Relaxed surfaces of Pd3Bi2S2 (I213)

Miller indices refer to the conventional cell with roughly a = 8.4 Å. A slab's termination, or an adsorbate's site, needn't be the most stable one. Unless it was free, the lattice is the bulk crystal's, which may come from another functional.

A (110) slab (8 Bi, 12 Pd and 8 S atoms), relaxed in r2SCAN with the first 13 atoms held:
28
Lattice="7.2652 0 0 -2.4217 6.8497 0 0 0 25.166" pbc="T T F"
Pd -0.152 2.354 10.196
Pd 2.574 0.749 10.382
Bi -0.025 5.102 11.618
Bi 4.819 1.783 11.679
S 3.5 5.513 11.679
Pd 2.27 3.532 11.865
S 1.078 1.525 12.004
Pd 4.996 4.496 13.162
S 1.078 6.662 14.32
Pd 4.996 1.605 14.459
S -0.813 3.425 14.645
Bi 2.496 3.425 14.645
Bi 4.819 6.814 14.706
Pd 1.985 0.872 7.587
S 5.929 3.303 8.39
S 3.929 0.079 8.54
Bi 6.957 0.042 8.657
Bi 2.288 3.32 8.744
Pd 0.151 5.054 8.726
Pd 4.656 4.442 9.982
Pd 2.288 0.991 15.934
Pd 2.155 5.735 16.162
Pd 5.092 4.232 16.343
Bi 4.696 1.646 17.405
Pd 7.023 0.212 17.496
S 1.173 2.03 17.738
Bi 0.216 4.496 17.652
S 3.556 5.039 17.93

A (110) slab (8 Bi, 12 Pd and 8 S atoms), relaxed in r2SCAN with the first 14 atoms held:
28
Lattice="7.2652 0 0 -2.4217 6.8497 0 0 0 25.166" pbc="T T F"
S 3.556 5.039 5.986
S 1.173 2.03 6.178
Bi 0.216 4.496 6.264
Pd 7.023 0.212 6.42
Bi 4.696 1.646 6.511
Pd 5.092 4.232 7.573
Pd 2.155 5.735 7.754
Pd 2.288 0.991 7.982
Bi 4.819 6.814 9.21
S -0.813 3.425 9.271
Bi 2.496 3.425 9.271
Pd 4.996 1.605 9.457
S 1.078 6.662 9.596
Pd 4.996 4.496 10.754
S 1.178 1.43 11.929
Pd 2.239 3.5 12.079
Bi 4.926 1.764 12.236
S 3.449 5.505 12.168
Bi -0.011 5.118 12.344
Pd 2.761 0.764 13.501
Pd -0.068 2.206 13.739
Pd 4.68 4.427 13.817
Bi 2.31 3.343 15.114
Pd 0.178 5.066 15.198
Bi 4.425 6.785 15.248
S 3.957 0.102 15.436
S 5.959 3.302 15.435
Pd 1.885 0.877 16.181

A (110) slab with C added as an adsorbate (8 Bi, 1 C, 12 Pd and 8 S atoms), relaxed in r2SCAN with the first 14 atoms held:
29
Lattice="7.2652 0 0 -2.4217 6.8497 0 0 0 25.166" pbc="T T F"
Pd 1.985 0.872 6.337
S 5.929 3.303 7.14
S 3.929 0.079 7.29
Bi 6.957 0.042 7.407
Bi 2.288 3.32 7.494
Pd 0.151 5.054 7.476
Pd 4.656 4.442 8.732
Pd -0.152 2.354 8.946
Pd 2.574 0.749 9.132
Bi 4.819 1.783 10.429
Bi -0.025 5.102 10.368
S 3.5 5.513 10.429
Pd 2.27 3.532 10.615
S 1.078 1.525 10.754
Pd 4.943 4.46 11.902
Bi 0.113 0.087 13.169
Pd 5.018 1.494 13.273
S -0.814 3.363 13.298
S 1.065 6.587 13.301
Bi 2.444 3.536 13.438
Pd 2.249 1.091 14.739
Pd 4.994 4.278 14.914
Pd 1.907 5.823 15.352
Pd 6.924 0.242 15.866
C 3.797 5.243 16.144
Bi 4.613 1.817 16.178
S 1.053 2.053 16.543
Bi -0.108 4.383 16.581
S 2.888 5.125 17.528

A (110) slab with C added as an adsorbate (8 Bi, 1 C, 12 Pd and 8 S atoms), relaxed in r2SCAN with the first 14 atoms held:
29
Lattice="7.2652 0 0 -2.4217 6.8497 0 0 0 25.166" pbc="T T F"
S 3.556 5.039 5.986
S 1.173 2.03 6.178
Bi 0.216 4.496 6.264
Pd 7.023 0.212 6.42
Bi 4.696 1.646 6.511
Pd 5.092 4.232 7.573
Pd 2.155 5.735 7.754
Pd 2.288 0.991 7.982
Bi 4.819 6.814 9.21
S -0.813 3.425 9.271
Bi 2.496 3.425 9.271
Pd 4.996 1.605 9.457
S 1.078 6.662 9.596
Pd 4.996 4.496 10.754
S 1.144 1.432 11.67
Pd 2.093 3.551 12.026
S 3.456 5.441 12.216
Bi 4.851 1.851 12.26
Bi -0.143 5.208 12.491
Pd 2.597 0.953 13.465
Pd -0.07 1.995 13.612
Pd 4.668 4.394 13.968
Bi 1.944 3.962 14.956
Pd -0.412 5.674 15.326
Bi 4.044 6.836 15.364
C -0.377 2.476 15.544
S 3.45 0.632 15.637
S 5.76 3.651 15.961
Pd 1.35 1.583 16.135

A (110) slab with C added as an adsorbate (8 Bi, 1 C, 12 Pd and 8 S atoms), relaxed in r2SCAN with the first 14 atoms held:
29
Lattice="7.2652 0 0 -2.4217 6.8497 0 0 0 25.166" pbc="T T F"
Pd 1.985 0.872 6.337
S 5.929 3.303 7.14
S 3.929 0.079 7.29
Bi 6.957 0.042 7.407
Bi 2.288 3.32 7.494
Pd 0.151 5.054 7.476
Pd 4.656 4.442 8.732
Pd -0.152 2.354 8.946
Pd 2.574 0.749 9.132
Bi 4.819 1.783 10.429
Bi -0.025 5.102 10.368
S 3.5 5.513 10.429
Pd 2.27 3.532 10.615
S 1.078 1.525 10.754
Pd 4.976 4.494 11.933
S 1.083 6.706 12.869
Pd 4.972 1.658 13.227
Bi 2.332 3.414 13.351
S -0.895 3.502 13.544
Bi 4.774 6.831 13.468
Pd 2.344 0.888 14.589
Pd 2.092 5.749 14.731
Pd 4.86 4.345 15.146
Pd 6.919 0.046 16.422
Bi 4.78 1.808 16.365
S 1.248 1.767 16.53
Bi -0.033 5.465 16.599
S 3.182 5.007 16.669
C 2.709 0.864 16.757

A (110) slab (8 Bi, 12 Pd and 8 S atoms), relaxed in r2SCAN with the first 14 atoms held:
28
Lattice="7.2652 0 0 -2.4217 6.8497 0 0 0 25.166" pbc="T T F"
Pd 1.985 0.872 6.337
S 5.929 3.303 7.14
S 3.929 0.079 7.29
Bi 6.957 0.042 7.407
Bi 2.288 3.32 7.494
Pd 0.151 5.054 7.476
Pd 4.656 4.442 8.732
Pd -0.152 2.354 8.946
Pd 2.574 0.749 9.132
Bi 4.819 1.783 10.429
Bi -0.025 5.102 10.368
S 3.5 5.513 10.429
Pd 2.27 3.532 10.615
S 1.078 1.525 10.754
Pd 4.974 4.512 11.941
S 1.021 6.722 13.075
Pd 5.009 1.612 13.233
Bi 0.035 0.048 13.436
S -0.788 3.434 13.357
Bi 2.446 3.506 13.363
Pd 2.311 1.099 14.707
Pd 2.147 5.813 14.888
Pd 5.136 4.278 15.045
Pd 7.077 0.29 16.228
Bi 4.733 1.713 16.164
Bi 0.225 4.581 16.396
S 1.201 2.125 16.519
S 3.596 5.116 16.614

A (110) slab with O added as an adsorbate (8 Bi, 1 O, 12 Pd and 8 S atoms), relaxed in r2SCAN with the first 14 atoms held:
29
Lattice="7.2652 0 0 -2.4217 6.8497 0 0 0 25.166" pbc="T T F"
S 3.556 5.039 5.986
S 1.173 2.03 6.178
Bi 0.216 4.496 6.264
Pd 7.023 0.212 6.42
Bi 4.696 1.646 6.511
Pd 5.092 4.232 7.573
Pd 2.155 5.735 7.754
Pd 2.288 0.991 7.982
Bi 4.819 6.814 9.21
S -0.813 3.425 9.271
Bi 2.496 3.425 9.271
Pd 4.996 1.605 9.457
S 1.078 6.662 9.596
Pd 4.996 4.496 10.754
S 1.111 1.437 11.898
Pd 2.242 3.469 12.032
Bi 4.875 1.756 12.239
S 3.469 5.448 12.242
Bi -0.016 5.081 12.337
Pd 2.679 0.742 13.471
Pd -0.093 2.329 13.693
Pd 4.644 4.259 13.902
Bi 2.325 3.156 15.23
Pd 0.209 4.946 15.176
S 3.936 0.024 15.34
Bi 6.807 0.065 15.275
S 5.95 3.238 15.512
Pd 2.052 0.7 16.405
O 0.16 0.609 17.134

A (110) slab with O added as an adsorbate (8 Bi, 1 O, 12 Pd and 8 S atoms), relaxed in r2SCAN with the first 14 atoms held:
29
Lattice="7.2652 0 0 -2.4217 6.8497 0 0 0 25.166" pbc="T T F"
Pd 1.985 0.872 6.337
S 5.929 3.303 7.14
S 3.929 0.079 7.29
Bi 6.957 0.042 7.407
Bi 2.288 3.32 7.494
Pd 0.151 5.054 7.476
Pd 4.656 4.442 8.732
Pd -0.152 2.354 8.946
Pd 2.574 0.749 9.132
Bi 4.819 1.783 10.429
Bi -0.025 5.102 10.368
S 3.5 5.513 10.429
Pd 2.27 3.532 10.615
S 1.078 1.525 10.754
Pd 4.992 4.489 11.895
S 1.047 6.663 13.01
Pd 4.942 1.593 13.191
Bi 7.221 0.018 13.416
Bi 2.307 3.403 13.392
S -0.927 3.424 13.498
Pd 2.287 0.896 14.673
Pd 4.56 4.355 14.738
Pd 2.11 5.872 14.931
Pd -2.338 6.754 16.264
Bi -0.064 5.117 16.424
S 1.248 1.951 16.561
S 3.441 5.035 16.678
Bi 3.687 1.219 17.122
O 0.538 6.345 18.027

A (110) slab with O added as an adsorbate (8 Bi, 1 O, 12 Pd and 8 S atoms), relaxed in r2SCAN with the first 14 atoms held:
29
Lattice="7.2652 0 0 -2.4217 6.8497 0 0 0 25.166" pbc="T T F"
Pd 1.985 0.872 6.337
S 5.929 3.303 7.14
S 3.929 0.079 7.29
Bi 6.957 0.042 7.407
Bi 2.288 3.32 7.494
Pd 0.151 5.054 7.476
Pd 4.656 4.442 8.732
Pd -0.152 2.354 8.946
Pd 2.574 0.749 9.132
Bi 4.819 1.783 10.429
Bi -0.025 5.102 10.368
S 3.5 5.513 10.429
Pd 2.27 3.532 10.615
S 1.078 1.525 10.754
Pd 4.987 4.522 11.932
S 1.013 6.737 12.99
Pd 4.993 1.636 13.216
Bi 0.029 0.115 13.31
S -0.807 3.452 13.39
Bi 2.402 3.474 13.402
Pd 2.238 1.013 14.763
Pd 2.1 5.814 14.821
Pd 4.994 4.18 15.009
Pd 7.059 0.18 16.125
Bi 4.699 1.648 16.19
Bi -0.183 5.366 16.338
S 1.019 2.126 16.413
S 3.452 5.027 16.572
O 1.673 2.019 17.766

A (110) slab (8 Bi, 12 Pd and 8 S atoms), relaxed in r2SCAN with the first 14 atoms held:
28
Lattice="7.2652 0 0 -2.4217 6.8497 0 0 0 25.166" pbc="T T F"
Pd 1.985 0.872 6.337
S 5.929 3.303 7.14
S 3.929 0.079 7.29
Bi 6.957 0.042 7.407
Bi 2.288 3.32 7.494
Pd 0.151 5.054 7.476
Pd 4.656 4.442 8.732
Pd -0.152 2.354 8.946
Pd 2.574 0.749 9.132
Bi 4.819 1.783 10.429
Bi -0.025 5.102 10.368
S 3.5 5.513 10.429
Pd 2.27 3.532 10.615
S 1.078 1.525 10.754
Pd 4.981 4.503 11.927
S 1.066 6.721 12.906
Pd 4.996 1.645 13.211
Bi 7.228 0.021 13.416
S -0.815 3.454 13.425
Bi 2.354 3.486 13.394
Pd 2.296 0.947 14.576
Pd 2.185 5.895 14.785
Pd 4.969 4.175 15.059
Pd 0.138 0.118 16.276
Bi 4.369 1.745 16.288
Bi -0.104 5.286 16.289
S 1.561 1.983 16.595
S 3.507 5.2 16.599
